Relaxed crystal structures

BaO (P63/mmc), relaxed in r2SCAN:
{"group": "P6_3/mmc", "cell": {"a": 3.811, "c": 6.727}, "sites": [["Ba", "2a", 0, 0, 0], ["O", "2c", "1/3", "2/3", 0.25]]}

BaO (P63/mmc), relaxed in r2SCAN:
{"group": "P6_3/mmc", "cell": {"a": 3.76, "c": 13.421}, "sites": [["O", "2a", 0, 0, 0], ["O", "2b", 0, 0, 0.25], ["Ba", "4f", "1/3", "2/3", 0.1238]]}

BaO (I41md), relaxed in r2SCAN:
{"group": "I4_1md", "cell": {"a": 3.516, "c": 13.168}, "sites": [["Ba", "4a", 0, 0, 0], ["O", "4a", 0, 0, 0.4157]]}

BaO (F-43m), relaxed in r2SCAN:
{"group": "F-43m", "cell": {"a": 5.925}, "sites": [["Ba", "4a", 0, 0, 0], ["O", "4c", 0.25, 0.25, 0.25]]}
